Relaxed crystal structures

Rb3CuO2 (P21/c), relaxed in r2SCAN:
{"group": "P2_1/c", "cell": {"a": 6.723, "b": 9.668, "c": 9.404, "beta": 111.98}, "sites": [["Rb", "4e", 0.2368, 0.0228, 0.3749], ["Rb", "4e", 0.2542, 0.0338, 0.9954], ["Rb", "4e", 0.2579, 0.7084, 0.1872], ["Cu", "4e", 0.2093, 0.1796, 0.673], ["O", "4e", 0.0079, 0.699, 0.3786], ["O", "4e", 0.4311, 0.0619, 0.7224]]}
